Relaxed structures from a DFT study of an N vacancy near the interface of Al2O3 on GaN(0001)

They can include metastable forms and reference structures, such as a clean host or a free molecule. Learned potentials proposed many of the starting structures, and made any amorphous part.

A periodic cell (Al104Ga150H8N149O158, charge +2, net moment 1 μB), relaxed in HSE06:
569
Lattice="11.037 11.47 0 -11.92 11.47 0 -0.3313 -0.3754 23.6772" pbc="T T T"
N -3.622 5.499 0.046
N 0.792 10.094 0.042
N -4.057 16.969 0.045
N 0.352 21.559 0.038
N 2.529 4.002 0.07
N -0.531 4.785 0.116
N -3.179 13.929 0.115
N 8.296 13.929 0.115
N 2.082 15.477 0.074
N -0.966 16.258 0.12
N 0.335 1.689 0.195
N 4.752 6.265 0.17
N -4.52 8.556 0.154
N 6.964 8.557 0.155
N -7.576 9.365 0.184
N 3.906 9.372 0.184
N -5.381 11.643 0.235
N 6.096 11.647 0.234
N -0.106 13.162 0.194
N 4.304 17.738 0.169
N 1.683 7.066 0.282
N -1.441 7.834 0.297
N -2.326 10.892 0.282
N 9.155 10.892 0.28
N 1.241 18.535 0.253
N -1.875 19.304 0.291
Ga -8.935 10.625 0.736
Ga 2.546 10.637 0.73
Ga -6.76 12.953 0.667
Ga 4.716 12.959 0.667
Ga -9.761 13.658 0.69
Ga 1.716 13.672 0.695
Ga -4.564 15.209 0.668
Ga 6.907 15.209 0.667
Ga -7.605 15.935 0.737
Ga 3.866 15.943 0.745
Ga -1.008 3.005 0.76
Ga 1.218 5.22 0.758
Ga -1.911 6.001 0.791
Ga -4.93 6.752 0.766
Ga 3.505 7.584 0.779
Ga 0.323 8.377 0.802
Ga -5.816 9.83 0.821
Ga 5.676 9.835 0.817
Ga -0.52 11.349 0.791
Ga -3.623 12.205 0.847
Ga 7.859 12.201 0.845
Ga -1.446 14.486 0.765
Ga 0.782 16.716 0.794
Ga -2.34 17.476 0.795
Ga -5.354 18.222 0.763
Ga 3.037 19.045 0.814
Ga -0.099 19.828 0.829
Ga -0.954 22.805 0.792
Ga -2.805 9.092 0.878
Ga 8.69 9.086 0.878
N 2.111 2.206 2.671
N -0.975 2.977 2.72
N 4.305 4.493 2.711
N 1.225 5.256 2.746
N -4.949 6.79 2.731
N 6.531 6.79 2.731
N -8.939 10.625 2.705
N 2.539 10.625 2.706
N -0.526 11.376 2.74
N 10.954 11.378 2.738
N -6.735 12.915 2.664
N 4.742 12.915 2.663
N 1.67 13.675 2.671
N -1.419 14.446 2.72
N -4.524 15.201 2.675
N 6.953 15.202 2.674
N 3.863 15.964 2.711
N 0.785 16.736 2.739
N -2.307 17.489 2.75
N -1.866 6.017 2.752
N 3.45 7.57 2.759
N 0.348 8.337 2.78
N -2.755 9.094 2.808
N 8.723 9.094 2.804
N -5.832 9.858 2.76
N 5.648 9.858 2.76
N -3.632 12.164 2.777
N 7.848 12.164 2.775
N 2.994 19.036 2.753
N -0.088 19.804 2.766
Ga 1.678 7.047 3.14
Ga 2.561 3.963 3.344
Ga 4.78 6.261 3.338
Ga -8.485 12.402 3.333
Ga 2.991 12.42 3.336
Ga -6.274 14.681 3.325
Ga 5.194 14.692 3.326
Ga 0.353 1.694 3.351
Ga -0.554 4.746 3.371
Ga -3.649 5.499 3.354
Ga -1.441 7.8 3.374
Ga -4.531 8.57 3.396
Ga 6.962 8.572 3.396
Ga -7.612 9.358 3.366
Ga 3.875 9.381 3.353
Ga 0.799 10.135 3.388
Ga -2.304 10.89 3.392
Ga 9.181 10.886 3.392
Ga -5.413 11.656 3.363
Ga 6.068 11.665 3.357
Ga -0.088 13.178 3.351
Ga -3.192 13.958 3.365
Ga 8.279 13.956 3.36
Ga 2.106 15.453 3.356
Ga -0.976 16.224 3.382
Ga -4.072 16.968 3.35
Ga 4.316 17.746 3.353
Ga 1.23 18.516 3.389
Ga -1.859 19.275 3.385
Ga 0.354 21.582 3.397
N 0.348 1.697 5.315
N 2.546 3.987 5.312
N -0.539 4.757 5.333
N -3.626 5.519 5.309
N 4.754 6.283 5.3
N -1.414 7.799 5.333
N -4.516 8.585 5.341
N 6.963 8.588 5.343
N -7.612 9.356 5.319
N 3.858 9.364 5.312
N 0.792 10.109 5.339
N -2.291 10.879 5.344
N 9.184 10.883 5.342
N -5.4 11.651 5.314
N 6.074 11.658 5.31
N -8.491 12.405 5.297
N 2.981 12.405 5.3
N -0.091 13.168 5.312
N -3.178 13.939 5.324
N 8.294 13.944 5.32
N -6.279 14.697 5.29
N 5.2 14.697 5.289
N 2.098 15.454 5.316
N -0.976 16.22 5.337
N -4.069 16.983 5.306
N 4.317 17.76 5.308
N 1.222 18.513 5.338
N -1.858 19.278 5.336
N 0.343 21.577 5.342
Ga 4.327 4.487 5.938
Ga -6.729 12.914 5.948
Ga 4.744 12.926 5.947
Ga 3.87 15.973 5.924
Ga -0.088 -0.092 5.992
Ga -0.989 2.932 5.983
Ga -1.885 6.019 5.981
Ga -4.956 6.793 5.95
Ga 3.615 7.621 6.005
Ga -2.768 9.108 5.978
Ga 8.754 9.093 5.972
Ga -5.851 9.871 5.958
Ga 5.663 9.89 5.96
Ga -8.934 10.621 5.973
Ga 2.548 10.649 5.988
Ga -0.546 11.423 5.998
Ga -3.636 12.156 5.962
Ga 7.849 12.151 5.96
Ga -9.812 13.632 5.98
Ga 1.664 13.68 5.975
Ga -1.412 14.441 5.978
Ga -4.509 15.205 5.95
Ga 6.957 15.209 5.951
Ga 0.784 16.733 5.987
Ga -2.302 17.495 5.964
Ga -5.354 18.264 5.952
Ga 2.989 19.036 5.95
Ga -0.095 19.79 5.986
Ga 1.177 5.058 6.064
Ga 0.194 8.469 6.063
N 2.097 2.203 7.933
N -0.958 2.955 7.936
N -4.065 3.74 7.897
N 4.313 4.51 7.87
N -1.872 6.02 7.919
N -4.937 6.814 7.892
N 6.537 6.813 7.889
N -8.053 7.574 7.898
N 3.421 7.571 7.891
N 0.347 8.312 7.944
N -2.71 9.088 7.92
N -5.846 9.882 7.902
N 5.628 9.879 7.898
N -8.946 10.63 7.92
N 2.532 10.63 7.924
N -11.994 11.377 7.946
N -0.514 11.373 7.947
N -3.625 12.138 7.912
N 7.852 12.14 7.909
N -6.745 12.921 7.892
N 4.733 12.92 7.891
N 1.654 13.67 7.933
N -1.4 14.421 7.936
N -4.506 15.211 7.897
N 3.87 15.982 7.867
N -2.314 17.491 7.912
N -0.095 19.784 7.938
N -3.157 20.561 7.919
N 1.217 5.258 7.96
N 0.775 16.731 7.956
Ga -2.747 2.451 8.542
Ga -6.714 6.3 8.49
Ga 4.784 6.283 8.506
Ga -4.508 8.616 8.519
Ga 6.982 8.618 8.519
Ga -7.616 9.362 8.54
Ga -3.18 13.923 8.54
Ga -6.276 14.697 8.508
Ga 5.19 14.707 8.504
Ga 2.128 15.453 8.544
Ga 0.348 1.664 8.637
Ga 2.591 3.96 8.568
Ga -0.6 4.74 8.605
Ga -3.648 5.525 8.564
Ga 1.676 7.054 8.583
Ga -1.437 7.78 8.609
Ga 3.867 9.386 8.555
Ga -10.688 10.081 8.615
Ga 0.797 10.107 8.638
Ga -2.287 10.882 8.585
Ga 9.196 10.879 8.579
Ga -5.408 11.671 8.557
Ga 6.072 11.678 8.555
Ga -8.494 12.394 8.588
Ga 2.983 12.414 8.589
Ga -0.092 13.147 8.636
Ga -1.014 16.22 8.58
Ga -4.071 16.996 8.561
Ga 1.235 18.527 8.575
Ga -1.852 19.258 8.585
N -6.694 6.319 10.41
N 4.782 6.322 10.414
N -4.487 8.669 10.445
N 6.989 8.67 10.444
N -6.288 14.729 10.427
N 5.19 14.726 10.425
N -2.735 2.459 10.472
N 2.602 3.98 10.509
N -3.662 5.534 10.519
N 1.699 7.029 10.545
N -1.407 7.753 10.543
N -7.625 9.377 10.477
N 3.853 9.376 10.479
N -2.257 10.885 10.525
N 9.22 10.888 10.522
N -5.433 11.721 10.501
N 6.048 11.719 10.495
N -8.522 12.399 10.537
N 2.957 12.397 10.537
N -3.178 13.928 10.472
N 2.159 15.447 10.502
N -4.107 17.006 10.517
N -1.849 19.225 10.536
N 0.346 1.639 10.625
N -0.601 4.746 10.558
N -10.674 10.019 10.577
N 0.804 10.017 10.582
N -0.095 13.106 10.626
N -1.045 16.216 10.55
N 1.258 18.5 10.556
Ga 1.224 5.217 11.017
Ga 0.782 16.689 11.006
Ga -4.088 3.719 11.053
Ga 4.383 4.556 11.084
Ga -4.967 6.872 11.073
Ga 6.518 6.875 11.077
Ga -7.987 7.587 11.084
Ga 3.494 7.59 11.091
Ga -2.709 9.114 11.101
Ga 8.778 9.111 11.093
Ga -5.848 9.924 11.063
Ga 5.637 9.926 11.066
Ga -1.445 14.403 11.146
Ga -4.526 15.191 11.052
Ga 3.935 16.027 11.073
Ga 2.123 2.21 11.212
Ga -1.005 2.925 11.155
Ga -8.938 10.612 11.212
Ga 2.541 10.619 11.218
Ga -3.64 12.147 11.169
Ga 7.842 12.144 11.168
Ga -6.772 12.994 11.169
Ga 4.71 12.993 11.163
Ga 1.683 13.689 11.209
Ga -1.949 6.021 11.287
Ga 0.339 8.237 11.264
Ga -11.986 11.268 11.3
Ga -0.511 11.275 11.307
Ga -2.384 17.494 11.275
Ga -0.101 19.706 11.255
H -3.593 12.103 12.707
H 7.878 12.109 12.707
O 1.096 5.039 12.839
O -4.882 7.393 12.831
O 6.592 7.405 12.832
O 0.652 16.506 12.834
O -7.584 7.507 12.88
O 3.889 7.515 12.884
O -2.393 8.959 12.922
O -6.145 9.995 12.876
O 5.326 10.007 12.873
O -7.133 13.426 12.932
O 4.366 13.394 12.933
O -4.605 14.842 12.87
O 6.874 14.841 12.87
O 4.32 16.24 12.918
O -7.148 16.256 12.919
O -2.835 20.441 12.919
O 1.836 2.467 13.041
O 1.396 13.935 13.044
O -1.086 3.013 13.081
O -2.438 6.137 13.136
O -0.24 10.705 13.094
O -8.917 10.84 13.094
O 2.555 10.834 13.093
O -1.528 14.478 13.078
O -2.886 17.612 13.13
O -0.68 22.19 13.095
O 0.234 7.85 13.157
O -0.211 19.327 13.16
Al -3.329 7.676 13.671
Al -6.317 14.78 13.748
Al 5.157 14.767 13.745
Al -3.768 19.154 13.667
Al 0.508 3.596 13.795
Al -6.175 8.383 13.806
Al 5.303 8.399 13.81
Al 0.064 15.068 13.791
Al -2.762 2.908 13.892
Al 4.042 6.082 13.917
Al -7.311 10.886 13.943
Al 4.162 10.911 13.943
Al -3.2 14.376 13.888
Al 3.594 17.544 13.913
Al 0.398 17.853 13.941
Al 0.843 6.383 13.951
Al -0.905 9.206 14.078
Al -1.341 20.684 14.071
Al -10.344 11.143 14.317
Al 1.132 11.128 14.32
Al -9.076 13.872 14.524
Al 2.387 13.866 14.535
O -3.264 12.802 14.747
O 8.217 12.804 14.749
O -0.283 5.237 14.832
O 2.442 6.2 14.754
O 6.974 8.633 14.85
O -0.73 16.706 14.825
O 1.994 17.67 14.753
Al -2.136 5.741 14.92
O -4.505 8.624 14.851
Al -2.582 17.213 14.913
O -7.218 9.419 14.975
O 4.259 9.435 14.972
O -6.388 11.946 15.001
O 5.095 11.948 15.013
O 3.679 15.044 14.999
O -7.797 15.062 14.999
O -6.386 6.863 15.053
O 5.09 6.88 15.058
O -1.834 7.626 15.104
O -2.28 19.1 15.1
O 0.427 0.786 15.194
O -2.506 4.028 15.182
O 0.704 9.607 15.233
O -2.034 10.25 15.214
O 9.453 10.259 15.217
O -8.874 12.22 15.217
O -0.019 12.243 15.188
O 2.607 12.208 15.213
O -5.261 14.45 15.22
O 6.221 14.45 15.218
O -2.95 15.498 15.177
O 0.269 21.095 15.232
O 1.361 3.148 15.352
Al -1.774 11.976 15.372
Al 9.711 11.986 15.376
O 0.906 14.61 15.356
Al -4.896 12.644 15.583
Al 6.587 12.646 15.588
O -3.943 5.951 15.668
O -4.393 17.421 15.661
Al -3.513 9.643 15.937
Al 7.974 9.647 15.935
Al -4.975 7.327 16.123
Al 6.51 7.335 16.124
Al -4.017 4.228 16.287
Al -4.458 15.699 16.286
Al 2.44 6.502 16.5
O -4.221 11.097 16.548
Al -7.418 12.312 16.494
Al 4.064 12.314 16.5
Al 1.984 17.964 16.502
Al 0.633 1.999 16.643
Al -0.14 5.097 16.635
O 7.262 11.097 16.551
Al 0.18 13.45 16.641
Al -0.598 16.544 16.629
Al -7.407 9.159 16.663
Al 4.082 9.169 16.659
Al -7.58 15.429 16.728
Al 3.899 15.426 16.726
O -1.147 1.492 16.83
O -8.889 8.218 16.843
O 2.608 8.222 16.844
O -1.595 12.932 16.834
O 0.752 6.555 16.855
Al 0.97 9.052 16.885
O 0.306 17.982 16.877
Al 0.532 20.555 16.885
O -1.735 5.83 16.969
Al -1.869 7.612 17.024
O -2.188 17.298 16.958
Al -2.304 19.08 17.021
O -3.512 8.283 17.083
O 7.972 8.284 17.079
O -5.772 12.906 17.196
O 5.712 12.91 17.202
O -8.107 13.836 17.286
O 3.372 13.833 17.286
O 3.219 5.214 17.417
O -6.152 8.054 17.351
O 5.332 8.062 17.354
O -0.721 8.899 17.441
O -6.004 15.992 17.367
O 5.476 15.987 17.366
O 2.785 16.682 17.41
O -1.156 20.37 17.436
O 0.045 3.599 17.518
O -7.501 10.756 17.458
O 3.981 10.758 17.465
O -0.438 15.039 17.511
O -2.974 3.83 17.774
O -3.418 15.296 17.771
Al -1.947 2.455 18.034
Al -2.372 13.93 18.027
Al -4.777 11.833 18.068
Al 6.7 11.827 18.069
O -10.414 12.887 18.142
O 1.065 12.871 18.128
O 1.543 9.84 18.47
O -9.932 9.854 18.471
Al -2.419 5.36 18.704
Al -2.86 16.831 18.697
O -3.428 12.65 18.752
O 8.048 12.644 18.755
O -1.786 7.213 19.011
Al -8.631 13.789 18.97
Al 2.845 13.79 18.97
O -2.227 18.685 18.999
Al -6.412 7.682 19.065
Al 5.067 7.685 19.066
Al -1.206 9.317 19.115
Al -1.645 20.784 19.113
O -5.573 10.795 19.247
Al 1.089 11.443 19.198
Al -10.39 11.45 19.206
Al -6.031 16.109 19.191
Al 5.443 16.109 19.19
O 5.906 10.793 19.252
O -0.633 11.029 19.312
O -1.075 22.501 19.305
Al 0.31 3.469 19.379
O 2.14 3.68 19.386
Al 2.924 5.327 19.375
O -6.835 6.014 19.42
O 4.644 6.017 19.426
O -7.738 8.816 19.427
O 3.74 8.816 19.442
O -2.794 10.121 19.383
O 8.686 10.121 19.381
Al -7.391 10.653 19.355
Al 4.089 10.656 19.359
Al -0.137 14.942 19.382
O 1.69 15.15 19.361
Al 2.482 16.794 19.373
O -0.93 2.209 19.494
O -0.784 4.956 19.485
O 1.658 6.645 19.454
O -1.368 13.674 19.499
O -1.22 16.43 19.459
O 1.224 18.116 19.455
O -8.53 12.072 19.603
O 2.944 12.071 19.603
Al 1.493 19.92 19.648
O -3.952 5.203 19.709
Al 1.933 8.448 19.653
Al -2.062 11.978 19.683
Al 9.417 11.976 19.684
O -7.115 14.748 19.674
O 4.36 14.747 19.673
O -4.39 16.674 19.707
Al -0.208 6.67 19.828
Al -0.645 18.139 19.815
O -4.991 8.103 19.947
O 6.487 8.103 19.95
Al -4.371 9.693 19.873
Al 7.111 9.691 19.874
O 0.103 8.508 20.091
O -0.336 19.976 20.082
O -10.343 11.189 21.138
O 1.137 11.183 21.138
O 0.53 3.616 21.318
O 3.04 5.149 21.311
O -7.504 10.622 21.324
O 3.974 10.628 21.327
O 0.09 15.092 21.312
O 2.599 16.61 21.303
O -2.602 12.105 21.417
O 8.875 12.106 21.416
O -5.189 13.565 21.356
O 6.282 13.565 21.356
O 2.03 8.644 21.478
O -9.447 8.651 21.469
Al -6.682 14.414 21.547
Al 4.79 14.418 21.549
O -6.116 16.243 21.541
O 5.357 16.245 21.541
O -2.528 3.858 21.591
Al -3.888 5.129 21.645
O -0.697 6.326 21.574
O -4.242 9.758 21.643
O 7.238 9.759 21.644
O -8.51 13.753 21.556
O 2.96 13.755 21.553
O -2.962 15.33 21.589
Al -4.319 16.601 21.644
O -1.141 17.791 21.559
O -3.466 6.919 21.734
O -6.655 7.643 21.749
Al -8.756 11.923 21.668
Al 2.718 11.929 21.667
O -3.903 18.39 21.732
Al 2.237 3.64 21.837
O 4.827 7.644 21.758
O -1.453 9.263 21.761
Al 0.469 9.593 21.756
O -1.892 20.734 21.752
Al 0.031 21.063 21.762
Al -0.881 4.52 21.89
Al -4.856 8.07 21.888
Al 6.631 8.07 21.889
Al -3.576 13.609 21.903
Al 7.896 13.605 21.902
Al 1.79 15.116 21.855
Al -1.315 15.993 21.908
Al 4.482 5.896 21.974
Al -7.822 9.004 22.002
Al 3.661 9.008 21.993
Al 4.03 17.368 21.982
Al -1.862 7.529 22.141
Al -2.719 10.48 22.136
Al 8.765 10.478 22.135
Al -2.294 18.997 22.141
H -0.019 1.293 22.853
H 1.345 6.721 22.939
H -5.676 11.236 22.893
H 5.802 11.241 22.892
H -0.461 12.768 22.853
H 0.905 18.187 22.912
N -8.827 11.981 23.652
N 2.648 11.986 23.652
N -6.66 14.335 23.658
N 4.814 14.338 23.657
